Relaxed structures: In0.625Al0.375As0.9375Sb0.0625/Al0.6875Ga0.3125As0.5625Sb0.4375 on InP(001)

Each layer is strained to the substrate's lattice, and an alloy is one quasirandom cell.

Bulk In0.625Al0.375As0.9375Sb0.0625, strained in its (001) plane (6 Al, 15 As, 10 In and 1 Sb atoms), relaxed in r2SCAN+rVV10:
32
Lattice="8.3226 0 0 0 8.3226 0 0 0 12.0465" pbc="T T T"
In 0.054 8.293 0.619
Al 4.112 8.301 0.614
Al 4.186 4.195 0.702
In 8.284 4.199 0.703
As 2.183 0.002 2.112
As 2.173 4.16 2.111
As 6.137 4.27 2.227
Sb 6.16 8.228 2.239
In 2.111 2.084 3.705
In 2.112 6.238 3.701
In 6.22 2.174 3.797
Al 6.221 6.143 3.799
As 4.252 6.221 5.229
As 8.241 6.219 5.188
As 0.027 2.092 5.304
As 4.138 2.088 5.347
In 4.196 8.28 6.837
In 8.283 8.282 6.832
In 4.182 4.194 6.858
In 8.299 4.194 6.857
As 2.09 4.276 8.377
As 2.088 8.211 8.374
As 6.227 -0.001 8.488
As 6.227 4.161 8.488
In 2.12 2.094 9.813
Al 6.203 2.082 9.841
Al 2.112 6.231 9.818
Al 6.207 6.241 9.835
As 0.008 6.222 11.091
As 8.227 2.104 11.198
As 4.148 6.227 11.267
As 4.257 2.102 11.373

A superlattice of the two layers (27 Al, 37 As, 6 Ga, 15 In and 11 Sb atoms), relaxed in r2SCAN:
96
Lattice="8.3226 0 0 0 8.3226 0 0 0 35.6359" pbc="T T T"
In 0.037 0.003 0.589
Al 4.106 0.108 0.637
In 8.303 4.173 0.638
Al 4.176 4.078 0.71
As 2.16 0.026 2.11
As 2.16 4.135 2.11
As 6.159 4.227 2.195
Sb 6.164 8.262 2.239
In 2.092 2.081 3.735
In 2.119 6.238 3.681
In 6.248 2.179 3.831
Al 6.221 6.13 3.756
As 4.263 6.217 5.213
As 8.237 6.216 5.167
As 0.032 2.094 5.354
As 4.143 2.091 5.355
In 4.202 8.274 6.841
In 8.281 8.265 6.847
In 4.186 4.2 6.866
In 8.299 4.212 6.877
As 2.095 4.283 8.393
As 2.093 8.206 8.389
As 6.227 4.166 8.509
As 6.226 8.318 8.508
In 2.12 2.096 9.831
Al 2.114 6.231 9.842
Al 6.208 2.083 9.867
Al 6.21 6.242 9.864
As 0.013 6.222 11.124
As 8.23 2.108 11.234
As 4.148 6.224 11.291
As 4.258 2.106 11.401
In 0.064 8.293 12.705
Al 4.104 8.295 12.681
Al 4.188 4.201 12.786
In 8.281 4.204 12.797
As 2.18 4.165 14.201
As 2.195 8.316 14.204
As 6.13 4.285 14.329
Sb 6.151 8.202 14.297
In 2.136 2.084 15.791
In 6.203 2.146 15.841
In 2.124 6.233 15.81
Al 6.215 6.161 15.916
As 0.012 2.075 17.347
As 8.25 6.231 17.32
As 4.25 6.233 17.394
As 4.162 2.076 17.465
Al 8.302 0.003 18.709
Al 8.252 4.145 18.682
Al 4.253 4.17 18.756
Al 4.184 8.302 18.778
As 2.061 0.005 20.106
As 6.263 0.01 20.133
As 6.274 4.131 20.158
Sb 2.067 4.157 20.218
Ga 6.312 6.245 21.492
Al 6.246 2.056 21.564
Al 1.975 6.385 21.603
Al 2.087 1.94 21.659
As 4.197 2.022 23.019
As 8.295 2.028 22.962
Sb 4.19 6.267 23.04
As 8.274 6.285 22.983
Al 8.313 4.147 24.266
Ga 8.227 0.007 24.412
Ga 4.164 4.045 24.458
Ga 4.281 0.082 24.565
Sb 2.033 0.014 25.963
As 6.314 0.018 25.957
Sb 2.01 4.144 25.952
Sb 6.303 4.143 25.956
Ga 6.356 1.972 27.443
Al 6.353 6.365 27.43
Al 1.936 2.08 27.573
Al 1.954 6.242 27.553
Sb 4.2 2.042 28.95
As 8.263 2.046 29.003
Sb 4.196 6.295 28.956
As 8.27 6.286 29.005
Al 8.194 4.15 30.328
Al 8.302 0.024 30.457
Al 4.318 4.167 30.47
Al 4.159 0.009 30.612
Sb 2.06 4.141 31.815
As 2.037 0.042 31.91
As 6.268 0.024 31.917
As 6.292 4.146 31.913
Al 6.238 2.079 33.341
Al 1.992 6.321 33.278
Ga 6.306 6.252 33.263
Al 2.089 2.03 33.4
As 8.308 2.095 34.678
As 8.317 6.242 34.66
As 4.179 2.101 34.81
Sb 4.156 6.241 34.797
